Relaxed structures: P-6m2 WN(0001) on I4/mmm Ba2ZrS4(001)

14 cells of WN(0001) on 4 of Ba2ZrS4(001), with [10-10] along [010]; the film is strained by +0.6% and −0.4% in the plane and +0.1% along its normal. The learned potential PET-MAD placed the film on the substrate, for up to three pairs of terminations. DFT then relaxed up to 6 Å on each side of the interface, with the rest of the substrate held and the rest of the film rigid, and the same atoms of each slab alone.

The interface (24 Ba, 56 N, 48 S, 56 W and 12 Zr atoms), relaxed in r2SCAN+rVV10:
196
Lattice="4.9585 0 0 0 19.8339 0 0 0 48" pbc="T T F"
S 4.952 4.953 7.39
S 4.952 9.911 7.39
S 4.952 14.87 7.39
S 4.952 19.828 7.39
Ba 2.486 2.478 7.824
Ba 2.486 7.436 7.824
Ba 2.486 12.395 7.824
Ba 2.486 17.353 7.824
Zr 0.003 4.956 9.928
Zr 0.003 9.915 9.928
Zr 0.003 14.873 9.928
Zr 0.003 19.832 9.928
S 0.006 2.477 9.963
S 2.48 4.956 9.963
S 0.006 7.435 9.963
S 2.48 9.915 9.963
S 0.006 12.393 9.963
S 2.48 14.873 9.963
S 0.006 17.352 9.963
S 2.48 19.832 9.963
Ba 2.479 2.479 12.199
Ba 2.479 7.438 12.199
Ba 2.479 12.396 12.199
Ba 2.479 17.355 12.199
S 0 0 12.542
S 0 4.958 12.542
S 0 9.917 12.542
S 0 14.875 12.542
S 2.479 2.479 15.265
S 2.479 7.438 15.265
S 2.479 12.396 15.265
S 2.479 17.355 15.265
Ba 0 0 15.608
Ba 0 4.958 15.608
Ba 0 9.917 15.608
Ba 0 14.875 15.608
S 2.479 0 17.845
S 0 2.479 17.845
Zr 2.479 2.479 17.845
S 2.479 4.958 17.845
S 0 7.438 17.845
Zr 2.479 7.438 17.845
S 2.479 9.917 17.845
S 0 12.396 17.845
Zr 2.479 12.396 17.845
S 2.479 14.875 17.845
S 0 17.355 17.845
Zr 2.479 17.355 17.845
Ba 0 0 20.081
Ba 0 4.958 20.081
Ba 0 9.917 20.081
Ba 0 14.875 20.081
S 2.479 2.479 20.424
S 2.479 7.438 20.424
S 2.479 12.396 20.424
S 2.479 17.355 20.424
S 0 0 23.147
S 0 4.958 23.147
S 0 9.917 23.147
S 0 14.875 23.147
Ba 2.479 2.479 23.49
Ba 2.479 7.438 23.49
Ba 2.479 12.396 23.49
Ba 2.479 17.355 23.49
Zr 0.048 0.006 25.566
Zr 4.93 4.952 25.564
Zr 4.929 9.927 25.563
Zr 0.046 14.874 25.566
S 0.015 2.48 25.803
S 2.446 4.981 25.789
S 2.444 9.898 25.79
S 0.009 12.4 25.802
S 2.53 14.911 25.778
S 2.532 19.802 25.78
S 4.919 7.44 25.949
S 0.07 17.357 25.969
Ba 2.5 2.462 27.73
Ba 2.489 12.418 27.729
Ba 2.451 7.44 27.844
Ba 2.553 17.356 27.85
S 0.381 0.319 28.967
S 4.578 4.672 28.964
S 4.579 10.231 28.964
S 0.382 14.583 28.966
W 3.77 0.387 30.845
W 1.202 4.623 30.832
W 1.202 10.281 30.832
W 3.77 14.518 30.844
W 1.237 15.938 30.849
W 1.238 18.8 30.849
W 1.236 1.748 30.859
W 3.708 3.273 30.863
W 3.75 6.029 30.853
W 3.75 8.876 30.852
W 3.709 11.632 30.863
W 1.236 13.157 30.859
W 1.287 7.452 31.015
W 3.688 17.37 31.032
N 0.377 0.364 32.343
N 2.883 1.802 32.266
N 0.424 3.201 32.318
N 2.884 4.624 32.31
N 0.383 5.973 32.342
N 0.383 8.934 32.342
N 2.885 10.282 32.31
N 0.424 11.705 32.318
N 2.883 13.104 32.266
N 0.377 14.542 32.343
N 2.833 15.867 32.299
N 0.479 17.37 32.343
N 2.833 18.873 32.299
N 2.961 7.453 32.357
W 3.691 0.387 33.729
W 1.242 1.794 33.728
W 3.722 3.193 33.721
W 1.235 4.607 33.735
W 3.726 6.019 33.741
W 1.26 7.453 33.691
W 3.727 8.887 33.741
W 1.235 10.299 33.735
W 3.722 11.712 33.72
W 1.242 13.111 33.728
W 3.692 14.519 33.728
W 3.721 17.37 33.658
W 1.23 15.952 33.752
W 1.23 18.788 33.752
N 0.401 0.376 35.17
N 2.889 1.789 35.175
N 0.409 3.2 35.189
N 2.894 4.612 35.177
N 0.425 6.049 35.176
N 2.874 7.453 35.168
N 0.425 8.857 35.175
N 2.894 10.294 35.177
N 0.409 11.706 35.189
N 2.889 13.117 35.175
N 0.401 14.53 35.169
N 2.9 15.975 35.173
N 0.38 17.37 35.17
N 2.9 18.765 35.174
W 3.728 0.369 36.603
W 1.249 1.786 36.603
W 3.728 3.203 36.603
W 1.249 4.619 36.603
W 3.728 6.036 36.603
W 1.249 7.453 36.603
W 3.728 8.87 36.603
W 1.249 10.286 36.603
W 3.728 11.703 36.603
W 1.249 13.12 36.603
W 3.728 14.536 36.603
W 1.249 15.953 36.603
W 3.728 17.37 36.603
W 1.249 18.786 36.603
N 0.418 0.369 37.972
N 2.897 1.785 37.972
N 0.418 3.202 37.972
N 2.897 4.619 37.972
N 0.418 6.036 37.972
N 2.897 7.452 37.972
N 0.418 8.869 37.972
N 2.897 10.286 37.972
N 0.418 11.702 37.972
N 2.897 13.119 37.972
N 0.418 14.536 37.972
N 2.897 15.953 37.972
N 0.418 17.369 37.972
N 2.897 18.786 37.972
W 3.719 0.369 39.511
W 1.24 1.786 39.511
W 3.719 3.203 39.511
W 1.24 4.619 39.511
W 3.719 6.036 39.511
W 1.24 7.453 39.511
W 3.719 8.87 39.511
W 1.24 10.286 39.511
W 3.719 11.703 39.511
W 1.24 13.12 39.511
W 3.719 14.536 39.511
W 1.24 15.953 39.511
W 3.719 17.37 39.511
W 1.24 18.787 39.511
N 0.404 0.371 40.639
N 2.884 1.788 40.639
N 0.404 3.204 40.639
N 2.884 4.621 40.639
N 0.404 6.038 40.639
N 2.884 7.454 40.639
N 0.404 8.871 40.639
N 2.884 10.288 40.639
N 0.404 11.704 40.639
N 2.884 13.121 40.639
N 0.404 14.538 40.639
N 2.884 15.955 40.639
N 0.404 17.371 40.639
N 2.884 18.788 40.639

The strained slab of P-6m2 WN(0001) alone (56 N and 56 W atoms), relaxed in r2SCAN+rVV10:
112
Lattice="4.9585 0 0 0 19.8339 0 0 0 23.04" pbc="T T F"
W 3.735 0.379 6.627
W 1.255 1.795 6.627
W 3.735 3.212 6.627
W 1.255 4.629 6.627
W 3.735 6.045 6.627
W 1.255 7.462 6.627
W 3.735 8.879 6.627
W 1.255 10.296 6.627
W 3.735 11.712 6.627
W 1.256 13.129 6.627
W 3.735 14.546 6.627
W 1.255 15.962 6.627
W 3.734 17.379 6.627
W 1.255 18.796 6.627
N 0.412 0.379 8.049
N 2.892 1.795 8.049
N 0.412 3.212 8.049
N 2.892 4.629 8.049
N 0.412 6.045 8.049
N 2.892 7.462 8.049
N 0.412 8.879 8.048
N 2.892 10.296 8.048
N 0.412 11.712 8.049
N 2.892 13.129 8.049
N 0.412 14.546 8.049
N 2.892 15.962 8.049
N 0.412 17.379 8.049
N 2.892 18.796 8.049
W 3.723 0.379 9.457
W 1.244 1.795 9.457
W 3.723 3.212 9.457
W 1.244 4.629 9.457
W 3.723 6.045 9.457
W 1.244 7.462 9.457
W 3.723 8.879 9.457
W 1.244 10.296 9.457
W 3.723 11.712 9.457
W 1.244 13.129 9.457
W 3.723 14.546 9.457
W 1.244 15.962 9.457
W 3.723 17.379 9.457
W 1.244 18.796 9.457
N 0.416 0.379 10.917
N 2.896 1.795 10.917
N 0.416 3.212 10.917
N 2.896 4.629 10.917
N 0.416 6.045 10.917
N 2.896 7.462 10.917
N 0.416 8.879 10.917
N 2.896 10.296 10.917
N 0.416 11.712 10.917
N 2.896 13.129 10.917
N 0.416 14.546 10.917
N 2.896 15.962 10.917
N 0.416 17.379 10.917
N 2.896 18.796 10.917
W 3.732 0.378 12.34
W 1.252 1.795 12.34
W 3.732 3.212 12.34
W 1.252 4.629 12.34
W 3.732 6.045 12.34
W 1.252 7.462 12.34
W 3.732 8.879 12.34
W 1.252 10.295 12.34
W 3.732 11.712 12.34
W 1.252 13.129 12.34
W 3.732 14.546 12.34
W 1.252 15.962 12.34
W 3.732 17.379 12.34
W 1.252 18.796 12.34
N 0.421 0.378 13.708
N 2.901 1.795 13.708
N 0.421 3.211 13.708
N 2.901 4.628 13.708
N 0.421 6.045 13.708
N 2.901 7.461 13.708
N 0.421 8.878 13.708
N 2.901 10.295 13.708
N 0.421 11.712 13.708
N 2.901 13.128 13.708
N 0.421 14.545 13.708
N 2.901 15.962 13.708
N 0.421 17.378 13.708
N 2.901 18.795 13.708
W 3.723 0.379 15.248
W 1.244 1.795 15.248
W 3.723 3.212 15.248
W 1.244 4.629 15.248
W 3.723 6.045 15.248
W 1.244 7.462 15.248
W 3.723 8.879 15.248
W 1.244 10.295 15.248
W 3.723 11.712 15.248
W 1.244 13.129 15.248
W 3.723 14.546 15.248
W 1.244 15.962 15.248
W 3.723 17.379 15.248
W 1.244 18.796 15.248
N 0.408 0.38 16.375
N 2.887 1.797 16.375
N 0.408 3.213 16.375
N 2.887 4.63 16.375
N 0.408 6.047 16.375
N 2.887 7.464 16.375
N 0.408 8.88 16.375
N 2.887 10.297 16.375
N 0.408 11.714 16.375
N 2.887 13.13 16.375
N 0.408 14.547 16.375
N 2.887 15.964 16.375
N 0.408 17.381 16.375
N 2.887 18.797 16.375

The interface (24 Ba, 56 N, 48 S, 56 W and 12 Zr atoms), relaxed in r2SCAN+rVV10:
196
Lattice="4.9585 0 0 0 19.8339 0 0 0 46.08" pbc="T T F"
S 4.952 4.953 6.505
S 4.952 9.911 6.505
S 4.952 14.87 6.505
S 4.952 19.828 6.505
Ba 2.486 2.478 6.94
Ba 2.486 7.436 6.94
Ba 2.486 12.395 6.94
Ba 2.486 17.353 6.94
Zr 0.003 4.956 9.043
Zr 0.003 9.915 9.043
Zr 0.003 14.873 9.043
Zr 0.003 19.832 9.043
S 0.006 2.477 9.079
S 2.48 4.956 9.078
S 0.006 7.435 9.079
S 2.48 9.915 9.078
S 0.006 12.393 9.079
S 2.48 14.873 9.078
S 0.006 17.352 9.079
S 2.48 19.832 9.078
Ba 2.479 2.479 11.315
Ba 2.479 7.438 11.315
Ba 2.479 12.396 11.315
Ba 2.479 17.355 11.315
S 0 0 11.658
S 0 4.958 11.658
S 0 9.917 11.658
S 0 14.875 11.658
S 2.479 2.479 14.381
S 2.479 7.438 14.381
S 2.479 12.396 14.381
S 2.479 17.355 14.381
Ba 0 0 14.724
Ba 0 4.958 14.724
Ba 0 9.917 14.724
Ba 0 14.875 14.724
S 2.479 0 16.96
S 0 2.479 16.96
Zr 2.479 2.479 16.96
S 2.479 4.958 16.96
S 0 7.438 16.96
Zr 2.479 7.438 16.96
S 2.479 9.917 16.96
S 0 12.396 16.96
Zr 2.479 12.396 16.96
S 2.479 14.875 16.96
S 0 17.355 16.96
Zr 2.479 17.355 16.96
Ba 0 0 19.197
Ba 0 4.958 19.197
Ba 0 9.917 19.197
Ba 0 14.875 19.197
S 2.479 2.479 19.54
S 2.479 7.438 19.54
S 2.479 12.396 19.54
S 2.479 17.355 19.54
S 0 0 22.263
S 0 4.958 22.263
S 0 9.917 22.263
S 0 14.875 22.263
Ba 2.479 2.479 22.606
Ba 2.479 7.438 22.606
Ba 2.479 12.396 22.606
Ba 2.479 17.355 22.606
Zr 4.949 4.959 24.678
S 4.958 12.395 24.748
S 0 17.357 24.749
S 2.496 0.057 24.778
S 2.495 9.861 24.777
S 2.452 14.876 24.814
Zr 4.921 14.876 24.836
Zr 0.021 9.932 24.86
Zr 0.022 19.82 24.861
S 0.011 2.533 25.042
S 0.011 7.385 25.04
S 2.481 4.959 25.058
S 0.003 10.134 27.318
Ba 2.333 12.555 27.329
S 4.915 14.875 27.306
Ba 2.334 17.193 27.332
S 0.002 19.62 27.319
Ba 2.548 2.063 27.476
Ba 2.548 7.863 27.477
S 1.051 4.965 28.039
N 0.929 4.967 29.733
N 0.942 2.136 29.849
N 3.409 3.545 29.838
N 3.41 6.389 29.838
N 0.942 7.798 29.849
N 3.421 12.046 29.849
N 3.421 17.723 29.849
N 3.412 0.726 29.854
N 3.412 9.209 29.854
N 0.945 10.631 29.88
N 0.954 13.459 29.854
N 3.418 14.885 29.854
N 0.954 16.31 29.853
N 0.945 19.138 29.88
W 1.769 0.719 31.031
W 4.253 2.137 31.018
W 1.781 3.541 31.029
W 4.226 4.968 31.009
W 1.781 6.394 31.029
W 4.254 7.798 31.018
W 1.77 9.216 31.031
W 4.255 10.63 31.017
W 1.776 12.047 31.031
W 4.258 13.472 31.01
W 1.775 14.885 31.016
W 4.258 16.297 31.01
W 1.775 17.722 31.031
W 4.255 19.139 31.017
N 0.941 4.968 32.425
N 3.426 0.717 32.501
N 0.943 2.129 32.501
N 3.43 3.544 32.492
N 3.43 6.392 32.492
N 0.943 7.807 32.501
N 3.426 9.218 32.501
N 0.948 10.634 32.516
N 3.429 12.053 32.494
N 0.951 13.468 32.501
N 3.429 14.885 32.498
N 0.951 16.302 32.501
N 3.429 17.716 32.494
N 0.948 19.135 32.517
W 1.769 0.72 33.905
W 4.247 2.132 33.899
W 1.762 3.561 33.888
W 4.256 4.968 33.885
W 1.762 6.374 33.888
W 4.247 7.804 33.899
W 1.769 9.215 33.905
W 4.242 10.636 33.899
W 1.772 12.052 33.903
W 4.247 13.468 33.895
W 1.769 14.885 33.899
W 4.247 16.301 33.895
W 1.772 17.718 33.903
W 4.242 19.134 33.899
N 3.411 0.718 35.321
N 0.932 2.134 35.321
N 3.411 3.551 35.321
N 0.932 4.968 35.321
N 3.411 6.384 35.321
N 0.932 7.801 35.321
N 3.411 9.218 35.321
N 0.932 10.634 35.321
N 3.411 12.051 35.321
N 0.932 13.468 35.321
N 3.411 14.885 35.321
N 0.932 16.301 35.321
N 3.411 17.718 35.321
N 0.932 19.135 35.321
W 1.768 0.72 36.769
W 4.247 2.136 36.769
W 1.768 3.553 36.769
W 4.247 4.97 36.769
W 1.768 6.387 36.769
W 4.247 7.803 36.769
W 1.768 9.22 36.769
W 4.247 10.637 36.769
W 1.768 12.053 36.769
W 4.247 13.47 36.769
W 1.768 14.887 36.769
W 4.247 16.304 36.769
W 1.768 17.72 36.769
W 4.247 19.137 36.769
N 3.415 0.719 38.144
N 0.936 2.136 38.144
N 3.415 3.553 38.144
N 0.936 4.969 38.144
N 3.415 6.386 38.144
N 0.936 7.803 38.144
N 3.415 9.219 38.144
N 0.936 10.636 38.144
N 3.415 12.053 38.144
N 0.936 13.47 38.144
N 3.415 14.886 38.144
N 0.936 16.303 38.144
N 3.415 17.72 38.144
N 0.936 19.136 38.144
W 1.769 0.722 39.569
W 4.248 2.139 39.569
W 1.769 3.556 39.569
W 4.248 4.972 39.569
W 1.769 6.389 39.569
W 4.248 7.806 39.569
W 1.769 9.223 39.569
W 4.248 10.639 39.569
W 1.769 12.056 39.569
W 4.248 13.473 39.569
W 1.769 14.889 39.569
W 4.248 16.306 39.569
W 1.769 17.723 39.569
W 4.248 19.14 39.569

The strained slab of P-6m2 WN(0001) alone (56 N and 56 W atoms), relaxed in r2SCAN+rVV10:
112
Lattice="4.9585 0 0 0 19.8339 0 0 0 24" pbc="T T F"
N 3.319 11.877 7.175
N 1.115 13.468 7.16
W 4.237 13.467 7.199
N 3.32 15.058 7.175
N 3.442 0.699 7.338
N 0.959 2.124 7.336
N 3.436 3.551 7.336
N 0.959 4.977 7.336
N 3.441 6.402 7.338
N 0.954 7.816 7.339
N 0.954 19.119 7.339
N 3.418 9.225 7.363
N 0.925 10.634 7.355
N 0.925 16.301 7.355
N 3.418 17.71 7.363
W 1.79 0.707 8.447
W 1.79 6.394 8.447
W 4.264 2.13 8.453
W 1.784 3.55 8.459
W 4.264 4.971 8.452
W 4.268 7.826 8.455
W 1.774 9.249 8.467
W 4.248 10.678 8.496
W 1.769 12.075 8.486
W 1.769 14.86 8.486
W 4.249 16.257 8.496
W 1.774 17.686 8.467
W 4.268 19.109 8.455
N 3.447 0.71 9.973
N 0.961 2.128 9.97
N 3.437 3.55 9.971
N 0.961 4.973 9.97
N 3.447 6.391 9.973
N 0.965 7.81 9.982
N 3.437 9.229 9.991
N 0.947 10.655 9.98
N 3.419 12.025 10.047
N 3.419 14.91 10.047
N 0.947 16.28 9.98
N 3.437 17.706 9.991
N 0.965 19.125 9.982
N 0.997 13.467 10.053
W 4.258 13.467 11.295
W 1.788 0.716 11.36
W 4.261 2.133 11.358
W 1.779 3.55 11.356
W 4.261 4.968 11.357
W 1.788 6.385 11.36
W 4.261 7.802 11.362
W 1.779 9.226 11.364
W 4.247 10.639 11.373
W 1.792 12.058 11.37
W 1.792 14.876 11.37
W 4.247 16.296 11.373
W 1.779 17.708 11.364
W 4.261 19.133 11.363
N 3.426 0.717 12.786
N 0.947 2.134 12.786
N 3.426 3.551 12.786
N 0.947 4.967 12.786
N 3.426 6.384 12.786
N 0.947 7.801 12.786
N 3.426 9.217 12.786
N 0.947 10.634 12.786
N 3.426 12.051 12.786
N 0.947 13.468 12.786
N 3.426 14.884 12.786
N 0.947 16.301 12.786
N 3.426 17.718 12.786
N 0.947 19.134 12.786
W 1.783 0.719 14.233
W 4.263 2.136 14.233
W 1.783 3.553 14.233
W 4.263 4.97 14.233
W 1.783 6.386 14.233
W 4.263 7.803 14.233
W 1.783 9.22 14.233
W 4.263 10.636 14.233
W 1.783 12.053 14.233
W 4.263 13.47 14.233
W 1.783 14.886 14.233
W 4.263 16.303 14.233
W 1.783 17.72 14.233
W 4.263 19.137 14.233
N 3.43 0.719 15.608
N 0.951 2.136 15.608
N 3.43 3.552 15.608
N 0.951 4.969 15.608
N 3.43 6.386 15.608
N 0.951 7.802 15.608
N 3.43 9.219 15.608
N 0.951 10.636 15.608
N 3.43 12.053 15.608
N 0.951 13.469 15.608
N 3.43 14.886 15.608
N 0.951 16.303 15.608
N 3.43 17.719 15.608
N 0.951 19.136 15.608
W 1.784 0.722 17.033
W 4.263 2.139 17.033
W 1.784 3.555 17.033
W 4.263 4.972 17.033
W 1.784 6.389 17.033
W 4.263 7.806 17.033
W 1.784 9.222 17.033
W 4.263 10.639 17.033
W 1.784 12.056 17.033
W 4.263 13.472 17.033
W 1.784 14.889 17.033
W 4.263 16.306 17.033
W 1.784 17.723 17.033
W 4.263 19.139 17.033
